Relaxed structures from a DFT study of HfCp(NMe2)3 adsorbed on a free monolayer of h-BN

They can include metastable forms and reference structures, such as a clean host or a free molecule. Learned potentials proposed many of the starting structures, and made any amorphous part.

A slab (B25C11H23HfN28), relaxed in r2SCAN+rVV10 with the first atom held:
88
Lattice="12.5026 0 0 -6.2513 10.8276 0 0 0 24" pbc="T T F"
B 0 1.444 5.028
N 1.251 0.721 5.035
N 3.752 0.721 5.046
N 11.253 0.72 5.025
B 2.502 1.443 5.04
N 0.001 2.886 5.036
N 2.502 2.886 5.042
N 0.001 7.217 5.035
B -1.248 7.938 5.038
B 1.251 7.938 5.046
N -3.75 9.383 5.048
N -1.249 9.382 5.031
N 1.251 9.382 5.046
B -5.001 10.105 5.046
B -2.499 10.105 5.041
B 0.001 10.104 5.043
B 5.002 10.104 5.045
N 6.252 0.72 5.058
N 8.753 0.72 5.06
B 5.002 1.442 5.058
B 7.502 1.442 5.065
B 10.003 1.442 5.05
N 5.002 2.886 5.07
N 7.503 2.886 5.073
N 10.003 2.886 5.067
B -1.248 3.608 5.065
B 1.251 3.609 5.051
B 3.752 3.608 5.066
B 6.252 3.608 5.077
B 8.753 3.608 5.064
N -1.25 5.051 5.063
N 1.251 5.051 5.07
N 3.752 5.051 5.079
N 6.253 5.051 5.081
N 8.753 5.051 5.061
B -2.498 5.772 5.057
B 0.001 5.773 5.066
B 2.501 5.773 5.072
B 5.002 5.773 5.082
B 7.503 5.773 5.073
N -2.5 7.217 5.051
N 2.502 7.217 5.062
N 5.002 7.217 5.078
N 7.503 7.217 5.071
B -3.75 7.939 5.053
B 3.752 7.938 5.067
B 6.252 7.939 5.07
N 3.752 9.382 5.057
N 6.252 9.383 5.055
B 2.502 10.104 5.054
H 1.273 2.66 7.538
H -0.033 8.436 7.479
H -0.772 1.558 7.554
H -3.262 6.5 7.606
H 9.043 3.834 7.76
H 1.859 6.99 7.992
H -1.647 8.025 8.067
C -0.595 8.069 8.349
H 1.538 4.153 8.438
C -1.021 2.02 8.52
C 1.043 3.18 8.478
C -3.265 5.917 8.514
H 10.397 2.091 8.586
C 9.127 4.512 8.596
N -0.392 3.315 8.664
N -0.1 6.782 8.789
C 1.344 6.866 8.957
H -0.483 8.834 9.136
H -0.682 1.317 9.299
H 1.508 2.599 9.291
H 1.741 5.976 9.448
Hf -1.049 5.084 9.472
H 1.617 7.728 9.584
C -3.142 6.424 9.832
C 9.184 4.147 9.962
H -3.026 7.463 10.104
H 9.142 3.142 10.357
C 9.322 5.33 10.728
H 0.059 2.824 11.29
N -0.063 4.916 11.255
H -0.064 6.989 11.588
H -3.103 5.385 11.803
C 0.185 3.677 11.958
C 0.118 6.056 12.128
H 1.208 3.646 12.362
H 1.143 6.095 12.527
H -0.498 3.542 12.813
H -0.562 6.029 12.995

A slab (B25C11H23HfN28), relaxed in r2SCAN+rVV10 with the first atom held:
88
Lattice="12.5026 0 0 -6.2513 10.8276 0 0 0 24" pbc="T T F"
B 0 1.444 5.028
N 1.251 0.722 5.046
N 3.752 0.722 5.05
N 6.252 0.722 5.04
N 8.753 0.722 5.017
N 11.253 0.722 5.018
B 2.501 1.444 5.044
B 5.002 1.444 5.04
B 7.503 1.443 5.026
B 10.002 1.443 5.012
N 0 2.888 5.015
N 2.501 2.887 5.029
N 5.002 2.888 5.042
N 7.502 2.887 5.022
N 10.002 2.887 5.013
B -1.25 3.609 5.015
B 1.251 3.609 5.009
B 3.751 3.61 5.035
B 6.252 3.61 5.039
B 8.752 3.609 5.024
N -1.25 5.053 5.019
N 1.251 5.053 4.987
N 3.751 5.053 5.034
N 8.752 5.053 5.039
B -2.5 5.775 5.034
B 0.001 5.774 5.009
B 2.501 5.776 5.016
N -2.5 7.219 5.041
N 0 7.218 5.025
N 2.501 7.218 5.035
B -1.249 7.94 5.026
B 1.252 7.941 5.041
N -1.249 9.384 5.032
N 1.25 9.383 5.045
B -2.5 10.106 5.048
B 0.002 10.105 5.038
B 5.001 10.105 5.049
N 6.252 5.053 5.053
B 5.001 5.775 5.053
B 7.502 5.775 5.054
N 5.001 7.219 5.067
N 7.502 7.219 5.065
B -3.751 7.941 5.056
B 3.75 7.941 5.06
B 6.252 7.941 5.069
N -3.75 9.384 5.057
N 3.751 9.384 5.061
N 6.252 9.384 5.064
B -5.001 10.106 5.058
B 2.5 10.106 5.051
H 10.336 0.392 7.535
H 8.57 1.906 7.503
H 1.712 5.893 7.473
H -1.09 8.264 7.646
H 5.439 0.096 7.665
H 3.856 6.952 8.011
H 0.213 6.536 8.147
C 8.164 1.508 8.443
H 7.08 1.621 8.412
C 1.254 6.317 8.377
C 9.993 0.005 8.505
C -0.991 8.881 8.525
C -0.85 10.285 8.536
N 8.55 0.128 8.641
H 4.064 9.791 8.567
N 1.968 7.494 8.826
C 3.375 7.152 8.981
H 1.276 5.521 9.139
H 8.548 2.157 9.247
H 10.527 0.567 9.287
H 3.926 7.949 9.483
Hf 1.334 9.345 9.471
H 3.492 6.245 9.594
C -0.966 8.427 9.867
C -0.734 10.703 9.883
H 5.655 0.89 10.227
H -1.04 7.399 10.192
C -0.813 9.554 10.708
H 9.03 0.577 11.275
N 2.322 9.359 11.26
H 1.983 7.318 11.618
H -0.751 9.541 11.785
C 2.759 10.55 11.954
C 2.305 8.217 12.15
H 3.77 10.423 12.37
H 3.304 8.02 12.566
H 2.097 10.804 12.799
H 1.626 8.366 13.006

A slab (B25C11H23HfN28), relaxed in r2SCAN+rVV10 with the first atom held:
88
Lattice="12.5026 0 0 -6.2513 10.8276 0 0 0 24" pbc="T T F"
B 0 1.444 5.028
N 1.251 0.721 5.044
N 8.752 0.721 5.032
N 11.253 0.721 5.017
B 7.502 1.443 5.042
B 10.003 1.442 5.024
N 0.001 2.887 5.027
N 7.502 2.887 5.039
N 10.002 2.887 5.028
B -1.248 3.609 5.034
B 8.751 3.609 5.025
N -1.25 5.052 5.044
N 8.753 5.052 5.029
B -2.499 5.773 5.039
B 2.501 5.773 5.043
B 7.502 5.774 5.048
N 0.001 7.218 5.026
N 2.502 7.218 5.01
N 5.002 7.218 5.044
B -1.248 7.939 5.041
B 1.251 7.939 5.016
B 3.752 7.939 5.025
B 6.252 7.94 5.05
N -1.25 9.383 5.044
N 1.251 9.383 5.025
N 3.751 9.383 5.025
N 6.252 9.383 5.043
B -5.001 10.105 5.049
B 0.001 10.105 5.04
B 2.501 10.104 5.027
B 5.002 10.105 5.029
N 3.751 0.721 5.067
N 6.252 0.721 5.052
B 2.501 1.443 5.063
B 5.002 1.443 5.065
N 2.501 2.887 5.073
N 5.002 2.887 5.07
B 1.25 3.609 5.058
B 3.751 3.609 5.072
B 6.251 3.609 5.056
N 1.251 5.053 5.055
N 3.751 5.052 5.061
N 6.252 5.052 5.054
B 0.001 5.774 5.051
B 5.002 5.774 5.055
N -2.5 7.217 5.052
N 7.503 7.218 5.056
B -3.75 7.94 5.054
N -3.75 9.383 5.058
B -2.5 10.105 5.057
H 0.037 1.648 7.547
H 9.435 3.805 7.549
H 1.748 6.94 7.546
H -0.136 8.387 7.542
H -3.043 6.477 7.716
H 10.917 2.204 7.965
C -0.59 2.021 8.369
H 1.992 2.776 8.431
C 9.424 4.382 8.461
C -3.071 5.79 8.549
C 1.456 6.562 8.535
C -0.428 8.006 8.531
H 1.809 5.53 8.601
H -1.512 8.085 8.615
N 0.018 6.646 8.73
N -0.019 3.211 8.962
H -0.663 1.199 9.1
C 1.365 2.935 9.322
H 2.005 7.153 9.285
H 0.017 8.688 9.274
Hf -0.861 4.996 9.562
C 9.414 3.858 9.778
H 1.438 2.022 9.934
H 1.794 3.751 9.905
C -3.068 6.143 9.919
H 9.421 2.812 10.045
H -3.045 7.145 10.321
C 9.416 4.947 10.68
H 0.553 7.158 11.349
N 0.026 5.132 11.396
H -0.388 3.114 11.806
H 9.417 4.882 11.758
C 0.487 6.332 12.058
C -0.047 4.019 12.318
H 1.483 6.184 12.504
H 0.937 3.796 12.759
H -0.185 6.638 12.876
H -0.737 4.215 13.155

A slab (B25C11H23HfN28), relaxed in r2SCAN+rVV10 with the first atom held:
88
Lattice="12.5026 0 0 -6.2513 10.8276 0 0 0 24" pbc="T T F"
B 0 1.444 5.028
N 1.25 0.722 5.034
N 3.751 0.722 5.035
N 6.252 0.721 5.035
N 8.752 0.721 5.023
N 11.252 0.721 5.033
B 2.5 1.444 5.03
B 5.001 1.444 5.037
B 7.503 1.444 5.038
B 10.002 1.443 5.033
N 0 2.887 5.016
N 2.501 2.887 5.018
N 5.001 2.887 5.04
N 10.003 2.887 5.047
B -1.25 3.609 5.041
B 1.251 3.61 5.017
B 3.751 3.61 5.027
N 1.251 5.053 5.026
N 3.751 5.053 5.028
B 2.501 5.775 5.035
N 2.501 7.218 5.042
B -1.249 7.94 5.043
B 1.252 7.939 5.046
B 3.75 7.939 5.043
N -1.25 9.384 5.027
N 1.25 9.384 5.028
N 3.751 9.383 5.021
B -5.001 10.106 5.049
B -2.501 10.106 5.039
B 0.001 10.105 5.023
B 2.501 10.105 5.022
B 5.001 10.105 5.035
N 7.502 2.887 5.054
B 6.252 3.609 5.053
B 8.752 3.609 5.058
N -1.249 5.053 5.059
N 6.252 5.053 5.061
N 8.752 5.053 5.068
B -2.5 5.774 5.062
B 0.002 5.775 5.052
B 5.001 5.775 5.051
B 7.502 5.775 5.068
N -2.5 7.218 5.057
N 0 7.219 5.052
N 5.001 7.218 5.058
N 7.502 7.218 5.069
B -3.751 7.94 5.062
B 6.251 7.94 5.062
N -3.75 9.384 5.052
N 6.252 9.384 5.052
H 0.284 3.944 7.529
H 2.59 4.414 7.51
H 3.141 10.127 7.534
H -0.519 9.326 7.614
H -1.546 6.864 7.769
H 1.472 10.268 8.092
H 4.493 8.207 8.178
C 2.479 9.991 8.401
C 0.202 4.405 8.523
C 2.516 4.909 8.489
H 3.277 5.693 8.51
C -0.725 8.787 8.526
H -0.813 4.788 8.631
C -1.275 7.489 8.608
N 1.185 5.449 8.707
N 2.539 8.633 8.9
C 3.933 8.278 9.124
H 2.814 10.713 9.164
H 0.334 3.593 9.256
H 2.783 4.16 9.252
Hf 1.091 7.316 9.548
H 4.022 7.325 9.649
H 4.438 9.036 9.743
C -0.486 9.247 9.844
C -1.372 7.141 9.976
H -0.055 10.199 10.117
H -1.737 6.206 10.373
C -0.889 8.231 10.742
H 1.472 4.78 11.324
N 1.928 6.825 11.347
H 2.491 8.81 11.738
H -0.827 8.272 11.819
C 1.814 5.55 12.018
C 2.399 7.851 12.254
H 2.781 5.229 12.433
H 3.388 7.597 12.665
H 1.103 5.586 12.861
H 1.722 7.99 13.113

The free adsorbate (C11H23HfN3), relaxed in r2SCAN+rVV10:
38
C11H23HfN3
Hf -0.313 0.016 -0.03
C -2.604 -0.604 -0.943
C -2.666 -0.712 0.465
C -2.541 0.59 1.012
C -2.393 1.497 -0.058
C -2.426 0.759 -1.267
H -2.657 -1.421 -1.646
H -2.786 -1.624 1.033
H -2.543 0.836 2.062
H -2.257 2.565 0.03
H -2.333 1.16 -2.265
C 1.552 -1.58 -1.94
N 0.44 -1.604 -1.012
C -0.12 -2.935 -0.92
H 1.245 -1.902 -2.947
H 1.966 -0.574 -2.022
H 2.357 -2.256 -1.617
H 0.633 -3.662 -0.582
H -0.946 -2.969 -0.206
H -0.498 -3.291 -1.891
C 0.413 0.814 2.807
N 0.519 -0.239 1.82
C 1.149 -1.416 2.373
H -0.027 1.717 2.371
H -0.208 0.521 3.669
H 1.402 1.095 3.201
H 0.578 -1.832 3.218
H 1.242 -2.192 1.612
H 2.158 -1.191 2.751
C 0.381 2.746 -1.597
N 0.728 1.614 -0.767
C 2.13 1.701 -0.384
H 0.99 2.771 -2.513
H -0.665 2.715 -1.896
H 0.558 3.698 -1.073
H 2.416 0.863 0.255
H 2.339 2.631 0.165
H 2.786 1.693 -1.268
